Relaxed structures from a DFT study of gaseous [GaH3]2; name: gallium trihydride dimer

They can include metastable forms and fragments. An ion may have rearranged or come apart. Learned potentials proposed many of the starting structures.

The neutral form of (GaH3)2 (2 Ga and 6 H atoms, singlet), relaxed in ωB97X-D3(BJ):
8
pbc="F F F"
Ga 0.683 -0.658 -0.863
H 2.061 -1.188 -0.389
H -0.011 -0.802 -2.244
H -0.497 -1.011 0.378
Ga -0.682 0.658 0.864
H -2.051 1.165 0.339
H 0.529 1.005 -0.348
H -0.033 0.831 2.263

The cation of (GaH3)2 (2 Ga and 6 H atoms, charge +1, doublet), relaxed in ωB97X-D3(BJ):
8
pbc="F F F"
Ga 0.045 -1.116 -1.449
H 1.532 -1.428 -1.188
H -1.193 -1.368 -2.331
H -1.404 -0.245 1.579
Ga -0.774 0.64 0.488
H -0.634 2.037 -0.142
H 1.317 1.023 1.292
H 1.112 0.457 1.751

The anion of (GaH3)2 (2 Ga and 6 H atoms, charge -1, doublet), relaxed in ωB97X-D3(BJ):
8
pbc="F F F"
Ga -0.123 -1.348 -0.165
H 1.35 -1.878 0.151
H -0.58 -1.475 -1.689
H -1.233 -1.735 0.915
Ga 0.122 1.347 0.165
H -1.35 1.88 -0.148
H 1.232 1.734 -0.916
H 0.582 1.476 1.688
